Relaxed structures from a DFT study of cyclo[CH2CH2CH2CH2CH] adsorbed on Mo(321)

They can include metastable forms and reference structures, such as a clean host or a free molecule. Learned potentials proposed many of the starting structures, and made any amorphous part.

A slab (C5H9Mo66), relaxed in rev-vdW-DF2 with the first 30 atoms held:
80
Lattice="9.9571 0 0 -1.9914 11.1768 0 0 0 25" pbc="T T F"
Mo 0 0 6
Mo 7.966 1.863 6
Mo 5.974 3.726 6
Mo 3.983 5.588 6
Mo 1.991 7.451 6
Mo 0 9.314 6
Mo 2.987 0.532 6.841
Mo 0.996 2.395 6.841
Mo 8.961 4.258 6.841
Mo 6.97 6.121 6.841
Mo 4.978 7.983 6.841
Mo 2.987 9.846 6.841
Mo 5.974 1.065 7.683
Mo 3.983 2.927 7.683
Mo 1.991 4.79 7.683
Mo 0 6.653 7.683
Mo 7.966 8.516 7.683
Mo 5.974 10.379 7.683
Mo 8.961 1.597 8.525
Mo 6.97 3.46 8.525
Mo 4.978 5.322 8.525
Mo 2.987 7.185 8.525
Mo 0.996 9.048 8.525
Mo -0.996 10.911 8.525
Mo 3.983 0.266 9.366
Mo 1.991 2.129 9.366
Mo 0 3.992 9.366
Mo 7.966 5.854 9.366
Mo 5.974 7.717 9.366
Mo 3.983 9.58 9.366
Mo 6.993 0.797 10.219
Mo 5.003 2.655 10.217
Mo 3.004 4.513 10.221
Mo 1.011 6.375 10.218
Mo -0.976 8.247 10.216
Mo 6.992 10.11 10.216
Mo 0.042 1.31 11.072
Mo 8.01 3.175 11.071
Mo 6.01 5.031 11.066
Mo 4.02 6.889 11.066
Mo 2.025 8.75 11.071
Mo 0.038 10.615 11.07
Mo 3.031 1.838 11.905
Mo 1.024 3.717 11.914
Mo -0.982 5.585 11.871
Mo 6.993 7.445 11.895
Mo 5.01 9.299 11.904
Mo 3.021 11.159 11.903
Mo 7.989 0.519 12.767
Mo 6.007 2.386 12.778
Mo 3.998 4.23 12.775
Mo 1.997 6.088 12.784
Mo 0.013 7.938 12.771
Mo 7.986 9.829 12.773
Mo 0.972 1.095 13.484
Mo 8.957 2.986 13.484
Mo 6.968 4.828 13.466
Mo 4.942 6.684 13.469
Mo 2.951 8.529 13.475
Mo 0.964 10.393 13.483
Mo 3.969 1.551 14.234
Mo 7.928 7.18 14.198
Mo 5.931 9.034 14.228
Mo 3.956 10.881 14.22
Mo 1.975 3.406 14.278
Mo 0.046 5.255 14.368
H 3.322 5.306 15.978
H -0.658 5.875 16.064
C 1.237 4.531 16.203
H 1.883 7.269 16.212
H 1.21 3.451 16.489
C 2.507 5.257 16.72
C 0.046 5.265 16.817
C 2.001 6.646 17.119
H -0.696 4.605 17.289
H 2.898 4.719 17.603
C 0.627 6.359 17.73
H -0.021 7.246 17.795
H 2.683 7.174 17.801
H 0.74 5.946 18.746

A slab (C5H9Mo66), relaxed in rev-vdW-DF2 with the first 30 atoms held:
80
Lattice="9.9571 0 0 -1.9914 11.1768 0 0 0 25" pbc="T T F"
Mo 0 0 6
Mo 7.966 1.863 6
Mo 5.974 3.726 6
Mo 3.983 5.588 6
Mo 1.991 7.451 6
Mo 0 9.314 6
Mo 2.987 0.532 6.841
Mo 0.996 2.395 6.841
Mo 8.961 4.258 6.841
Mo 6.97 6.121 6.841
Mo 4.978 7.983 6.841
Mo 2.987 9.846 6.841
Mo 5.974 1.065 7.683
Mo 3.983 2.927 7.683
Mo 1.991 4.79 7.683
Mo 0 6.653 7.683
Mo 7.966 8.516 7.683
Mo 5.974 10.379 7.683
Mo 8.961 1.597 8.525
Mo 6.97 3.46 8.525
Mo 4.978 5.322 8.525
Mo 2.987 7.185 8.525
Mo 0.996 9.048 8.525
Mo -0.996 10.911 8.525
Mo 3.983 0.266 9.366
Mo 1.991 2.129 9.366
Mo 0 3.992 9.366
Mo 7.966 5.854 9.366
Mo 5.974 7.717 9.366
Mo 3.983 9.58 9.366
Mo 6.989 0.799 10.215
Mo 5 2.658 10.217
Mo 3.009 4.522 10.217
Mo 1.021 6.383 10.217
Mo -0.98 8.241 10.224
Mo 6.987 10.102 10.216
Mo 0.036 1.298 11.07
Mo 8.006 3.169 11.068
Mo 6.019 5.034 11.067
Mo 4.027 6.899 11.071
Mo 2.028 8.756 11.069
Mo 0.038 10.613 11.07
Mo 3.02 1.844 11.905
Mo 1.032 3.708 11.903
Mo -0.95 5.567 11.901
Mo 6.993 7.443 11.91
Mo 4.995 9.315 11.867
Mo 3.015 11.169 11.898
Mo 7.976 0.504 12.762
Mo 5.993 2.38 12.773
Mo 4.008 4.245 12.766
Mo 2.021 6.107 12.776
Mo 0.016 7.952 12.793
Mo 7.963 9.816 12.796
Mo 0.961 1.081 13.475
Mo 8.932 2.951 13.482
Mo 6.947 4.823 13.478
Mo 4.971 6.694 13.468
Mo 2.998 8.552 13.47
Mo 0.958 10.407 13.478
Mo 3.946 1.577 14.227
Mo 1.971 3.433 14.219
Mo -0.008 5.284 14.238
Mo 3.948 10.898 14.201
Mo 7.977 7.13 14.274
Mo 6.066 9.028 14.345
H 6.082 10.245 15.882
C 7.088 8.196 16.185
H 8.203 8.043 16.253
H 5.937 6.339 16.608
C 6.749 9.616 16.637
H 7.618 10.281 16.738
H 4.377 8.203 16.957
C 6.314 7.237 17.122
C 5.192 8.11 17.699
H 6.981 6.892 17.933
C 5.87 9.471 17.89
H 5.162 10.304 18.012
H 4.76 7.704 18.624
H 6.523 9.449 18.778

A slab (C5H9Mo66), relaxed in rev-vdW-DF2 with the first 30 atoms held:
80
Lattice="9.9571 0 0 -1.9914 11.1768 0 0 0 25" pbc="T T F"
Mo 0 0 6
Mo 7.966 1.863 6
Mo 5.974 3.726 6
Mo 3.983 5.588 6
Mo 1.991 7.451 6
Mo 0 9.314 6
Mo 2.987 0.532 6.841
Mo 0.996 2.395 6.841
Mo 8.961 4.258 6.841
Mo 6.97 6.121 6.841
Mo 4.978 7.983 6.841
Mo 2.987 9.846 6.841
Mo 5.974 1.065 7.683
Mo 3.983 2.927 7.683
Mo 1.991 4.79 7.683
Mo 0 6.653 7.683
Mo 7.966 8.516 7.683
Mo 5.974 10.379 7.683
Mo 8.961 1.597 8.525
Mo 6.97 3.46 8.525
Mo 4.978 5.322 8.525
Mo 2.987 7.185 8.525
Mo 0.996 9.048 8.525
Mo -0.996 10.911 8.525
Mo 3.983 0.266 9.366
Mo 1.991 2.129 9.366
Mo 0 3.992 9.366
Mo 7.966 5.854 9.366
Mo 5.974 7.717 9.366
Mo 3.983 9.58 9.366
Mo 6.992 0.794 10.223
Mo 4.996 2.65 10.219
Mo 3.003 4.519 10.212
Mo 1.015 6.387 10.213
Mo -0.973 8.246 10.22
Mo 6.993 10.109 10.217
Mo 0.041 1.309 11.072
Mo 7.999 3.166 11.069
Mo 6.011 5.028 11.066
Mo 4.019 6.893 11.066
Mo 2.034 8.756 11.068
Mo 0.043 10.62 11.073
Mo 3.009 1.863 11.9
Mo 1.003 3.729 11.866
Mo -0.96 5.572 11.902
Mo 7.003 7.433 11.902
Mo 5.019 9.293 11.905
Mo 3.019 11.169 11.914
Mo 7.99 0.515 12.78
Mo 5.974 2.376 12.798
Mo 4.001 4.231 12.757
Mo 2.011 6.089 12.773
Mo 0.021 7.965 12.773
Mo 7.991 9.83 12.772
Mo 0.984 1.101 13.457
Mo 8.942 2.964 13.476
Mo 6.935 4.819 13.478
Mo 4.946 6.668 13.478
Mo 2.956 8.529 13.477
Mo 0.973 10.409 13.465
Mo -0.008 5.284 14.233
Mo 7.931 7.158 14.221
Mo 5.963 9.01 14.226
Mo 3.98 10.869 14.213
Mo 3.95 1.618 14.341
Mo 1.985 3.465 14.275
H 3.999 0.568 16.018
C 3.077 2.673 16.181
H 4.154 4.619 16.192
H 1.974 2.81 16.373
H 5.851 2.867 16.442
C 3.525 1.339 16.781
C 3.926 3.773 16.861
H 2.699 0.73 17.173
C 5.184 3.021 17.311
H 3.387 4.176 17.738
C 4.636 1.672 17.793
H 5.402 0.883 17.856
H 5.756 3.558 18.08
H 4.183 1.782 18.792

A slab (C5H9Mo66), relaxed in rev-vdW-DF2 with the first 30 atoms held:
80
Lattice="9.9571 0 0 -1.9914 11.1768 0 0 0 25" pbc="T T F"
Mo 0 0 6
Mo 7.966 1.863 6
Mo 5.974 3.726 6
Mo 3.983 5.588 6
Mo 1.991 7.451 6
Mo 0 9.314 6
Mo 2.987 0.532 6.841
Mo 0.996 2.395 6.841
Mo 8.961 4.258 6.841
Mo 6.97 6.121 6.841
Mo 4.978 7.983 6.841
Mo 2.987 9.846 6.841
Mo 5.974 1.065 7.683
Mo 3.983 2.927 7.683
Mo 1.991 4.79 7.683
Mo 0 6.653 7.683
Mo 7.966 8.516 7.683
Mo 5.974 10.379 7.683
Mo 8.961 1.597 8.525
Mo 6.97 3.46 8.525
Mo 4.978 5.322 8.525
Mo 2.987 7.185 8.525
Mo 0.996 9.048 8.525
Mo -0.996 10.911 8.525
Mo 3.983 0.266 9.366
Mo 1.991 2.129 9.366
Mo 0 3.992 9.366
Mo 7.966 5.854 9.366
Mo 5.974 7.717 9.366
Mo 3.983 9.58 9.366
Mo 6.992 0.797 10.216
Mo 5.002 2.66 10.219
Mo 3.012 4.518 10.217
Mo 1.013 6.376 10.22
Mo -0.98 8.238 10.218
Mo 6.989 10.11 10.216
Mo 0.038 1.301 11.071
Mo 8.008 3.174 11.072
Mo 6.018 5.038 11.07
Mo 4.018 6.894 11.067
Mo 2.029 8.752 11.066
Mo 0.033 10.613 11.07
Mo 3.021 1.845 11.903
Mo 1.039 3.7 11.905
Mo -0.968 5.582 11.914
Mo 6.982 7.448 11.87
Mo 5.002 9.308 11.896
Mo 3.019 11.162 11.904
Mo 7.987 0.516 12.773
Mo 5.998 2.383 12.767
Mo 4.016 4.249 12.778
Mo 2.006 6.093 12.777
Mo 0.007 7.953 12.78
Mo 7.978 9.798 12.772
Mo 0.964 1.079 13.482
Mo 8.94 2.959 13.485
Mo 6.966 4.849 13.485
Mo 4.975 6.69 13.465
Mo 2.95 8.547 13.47
Mo 0.959 10.393 13.474
Mo 3.955 1.567 14.22
Mo 1.978 3.415 14.235
Mo 5.937 9.042 14.2
Mo 3.94 10.897 14.228
Mo -0.012 5.267 14.276
Mo 8.004 7.114 14.367
H 1.274 7.372 15.976
H 7.242 7.639 16.073
C -0.737 6.429 16.189
H -0.311 9.212 16.277
H -0.679 5.344 16.462
C 0.473 7.24 16.722
C 7.976 7.054 16.817
C -0.14 8.573 17.163
H 7.278 6.33 17.259
H 0.912 6.712 17.588
C 8.472 8.159 17.766
H 7.756 8.989 17.862
H 0.499 9.131 17.862
H -1.337 7.721 18.768

A slab (C5H9Mo66), relaxed in rev-vdW-DF2 with the first 30 atoms held:
80
Lattice="9.9571 0 0 -1.9914 11.1768 0 0 0 25" pbc="T T F"
Mo 0 0 6
Mo 7.966 1.863 6
Mo 5.974 3.726 6
Mo 3.983 5.588 6
Mo 1.991 7.451 6
Mo 0 9.314 6
Mo 2.987 0.532 6.841
Mo 0.996 2.395 6.841
Mo 8.961 4.258 6.841
Mo 6.97 6.121 6.841
Mo 4.978 7.983 6.841
Mo 2.987 9.846 6.841
Mo 5.974 1.065 7.683
Mo 3.983 2.927 7.683
Mo 1.991 4.79 7.683
Mo 0 6.653 7.683
Mo 7.966 8.516 7.683
Mo 5.974 10.379 7.683
Mo 8.961 1.597 8.525
Mo 6.97 3.46 8.525
Mo 4.978 5.322 8.525
Mo 2.987 7.185 8.525
Mo 0.996 9.048 8.525
Mo -0.996 10.911 8.525
Mo 3.983 0.266 9.366
Mo 1.991 2.129 9.366
Mo 0 3.992 9.366
Mo 7.966 5.854 9.366
Mo 5.974 7.717 9.366
Mo 3.983 9.58 9.366
Mo 6.992 0.795 10.217
Mo 5.001 2.659 10.217
Mo 3.012 4.52 10.217
Mo 1.012 6.379 10.224
Mo -0.979 8.239 10.216
Mo 6.99 10.113 10.215
Mo 0.04 1.306 11.069
Mo 8.01 3.171 11.067
Mo 6.017 5.036 11.071
Mo 4.018 6.893 11.07
Mo 2.029 8.751 11.069
Mo 0.036 10.612 11.069
Mo 3.023 1.845 11.904
Mo 1.041 3.704 11.9
Mo -0.974 5.581 11.911
Mo 6.985 7.453 11.868
Mo 5.008 9.306 11.898
Mo 3.02 11.157 11.905
Mo 7.985 0.517 12.773
Mo 5.998 2.382 12.765
Mo 4.011 4.244 12.776
Mo 2.009 6.09 12.792
Mo -0.002 7.954 12.794
Mo 7.976 9.818 12.763
Mo 0.966 1.09 13.482
Mo 8.938 2.959 13.48
Mo 6.958 4.829 13.464
Mo 4.989 6.69 13.471
Mo 2.949 8.543 13.478
Mo 0.961 10.394 13.474
Mo 3.963 1.569 14.219
Mo 1.98 3.424 14.239
Mo 5.942 9.031 14.203
Mo 3.944 10.891 14.225
Mo 0.01 5.263 14.271
Mo 8.052 7.174 14.343
H 8.25 8.467 15.879
C -0.89 6.34 16.163
H 0.208 6.107 16.285
C -1.119 7.788 16.624
H 7.204 5.33 16.714
H -0.179 8.349 16.725
C 8.228 5.457 17.111
H 8.655 4.449 17.218
H 6.928 7.879 17.678
C 7.991 7.707 17.917
C 8.181 6.266 18.414
H 8.293 8.47 18.649
H -0.813 6.173 18.944
H 7.384 5.942 19.1
